Relaxed surfaces of In9N8Cu2 (I-4m2)

Miller indices refer to the conventional cell with roughly a = 3.5 Å, c = 48.2 Å. A slab's termination, or an adsorbate's site, needn't be the most stable one. Unless it was free, the lattice is the bulk crystal's, which may come from another functional.

A (101) slab (6 Cu, 27 In and 24 N atoms), relaxed in r2SCAN with the first 21 atoms held:
57
Lattice="3.4924 0 0 -1.7462 24.7191 0 0 0 24.4581" pbc="T T F"
Cu 1.746 12.051 10.321
In 0 16.751 10.654
N 1.746 18.017 10.743
In 0 21.816 11.012
N 1.746 23.082 11.102
In 1.746 2.163 11.371
N 0 3.43 11.461
In 1.746 7.228 11.73
N 0 8.496 11.82
Cu 0 11.928 12.063
In 1.746 14.053 12.213
N 0 15.36 12.306
In 1.746 19.16 12.575
N 0 20.426 12.664
In 1.746 24.226 12.934
N 1.746 0.773 13.023
In 0 4.572 13.292
N 1.746 5.839 13.382
In 0 9.679 13.654
Cu 1.746 11.804 13.804
In 0 16.505 14.137
N 1.746 18.285 7.198
In 0 17.218 7.374
N 1.746 23.343 7.554
In 0 22.267 7.703
N 0 3.687 7.917
In 1.746 2.607 8.069
N 0 8.782 8.322
In 1.746 7.704 8.455
Cu 0 12.212 8.732
N 0 15.566 8.755
In 1.746 14.267 8.867
In 1.746 19.427 9.043
N 0 20.665 9.144
In 1.746 24.48 9.395
N 1.746 1.008 9.508
In 0 4.829 9.75
N 1.746 6.08 9.87
In 0 9.946 10.145
N 1.746 17.754 14.226
In 0 21.561 14.559
N 1.746 22.816 14.615
In 1.746 1.912 14.913
N 0 3.168 14.975
In 1.746 6.969 15.255
N 0 8.223 15.291
Cu 0 11.969 15.347
In 1.746 13.999 15.728
N 0 15.133 15.767
In 1.746 19.113 15.892
N 0 20.16 16.204
In 1.746 24.196 16.266
N 1.746 0.526 16.569
In 0 4.547 16.626
Cu 1.746 11.389 16.83
N 1.746 5.599 16.924
In 0 9.522 17.008

A (1 1 18) slab (12 Cu, 54 In and 48 N atoms), relaxed in r2SCAN with the first 38 atoms held:
114
Lattice="4.939 0 0 0 33.1956 0 0 0 24.5302" pbc="T T F"
In 0 4.268 10.839
In 0 0.697 10.945
N 3.704 2.468 10.879
N 3.704 32.124 11.013
N 3.704 28.585 11.147
In 0 30.354 11.079
In 0 26.815 11.214
Cu 1.235 6.677 11.348
Cu 3.704 6.677 11.348
In 0 23.275 11.348
N 3.704 25.045 11.281
N 3.704 21.505 11.415
N 3.704 17.966 11.549
In 0 19.736 11.482
In 0 16.197 11.617
N 3.704 14.426 11.683
N 3.704 10.887 11.817
In 0 12.658 11.751
In 0 9.087 11.857
N 1.235 0.815 12.713
In 2.469 2.615 12.673
N 1.235 30.471 12.847
In 2.469 32.24 12.779
In 2.469 28.701 12.914
In 2.469 25.161 13.048
N 1.235 26.932 12.981
N 1.235 23.392 13.115
Cu 1.235 5.024 13.182
Cu 3.704 5.024 13.182
N 1.235 19.852 13.249
In 2.469 21.622 13.182
In 2.469 18.083 13.317
N 1.235 16.312 13.383
N 1.235 12.773 13.518
In 2.469 14.543 13.451
In 2.469 11.004 13.586
In 2.469 7.433 13.692
N 1.235 9.233 13.652
N 3.72 5.919 7.196
N 3.686 2.328 7.294
In 4.71 4.107 7.431
In 4.89 7.609 7.408
N 3.698 31.98 7.421
In 4.726 0.562 7.575
N 3.7 28.43 7.557
N 3.704 24.876 7.694
In 4.728 30.21 7.703
Cu 1.141 9.966 7.82
N 3.708 21.316 7.832
In 4.727 26.661 7.839
Cu 3.682 10.043 7.93
N 3.72 17.742 7.972
In 4.727 23.105 7.976
N 3.786 14.131 8.139
In 4.727 19.541 8.113
In 4.888 12.367 8.202
In 4.737 15.966 8.258
N 1.248 4.19 9
In 2.457 5.989 8.973
In 2.454 2.405 9.071
N 1.249 0.633 9.157
In 2.465 32.048 9.199
In 2.464 28.503 9.334
N 1.251 30.283 9.284
N 1.251 26.733 9.42
In 2.463 24.955 9.467
Cu 1.214 8.34 9.601
In 2.463 21.403 9.601
N 1.253 23.182 9.555
Cu 3.61 8.346 9.661
In 2.464 17.844 9.735
N 1.255 19.625 9.691
N 1.272 16.057 9.83
In 2.498 14.274 9.861
N 1.236 12.542 9.991
In 2.329 10.718 10.144
In 4.799 0.984 14.386
N 3.705 32.355 14.539
N 3.742 28.84 14.7
In 0.029 30.623 14.669
N 3.725 25.272 14.84
In 4.933 27.053 14.795
Cu 1.141 3.355 14.87
Cu 3.684 3.362 14.929
In 4.932 23.494 14.929
N 3.722 21.716 14.975
N 3.721 18.164 15.11
In 4.933 19.942 15.063
N 3.72 14.615 15.246
In 4.934 16.394 15.196
In 4.934 12.849 15.331
N 3.719 11.068 15.373
N 3.717 7.512 15.53
In 4.923 9.297 15.46
In 4.926 5.712 15.558
In 2.268 28.931 16.272
In 2.418 32.53 16.328
In 2.257 25.356 16.417
N 1.317 30.767 16.391
Cu 1.212 1.658 16.6
In 2.257 21.792 16.554
N 1.25 27.155 16.558
Cu 3.611 1.736 16.71
In 2.258 18.236 16.691
N 1.239 23.582 16.698
In 2.259 14.687 16.827
N 1.234 20.021 16.836
In 2.257 11.14 16.955
N 1.231 16.467 16.973
In 2.42 4.093 17.123
In 2.24 7.595 17.099
N 1.229 12.917 17.11
N 1.216 9.373 17.236
N 1.251 5.783 17.335
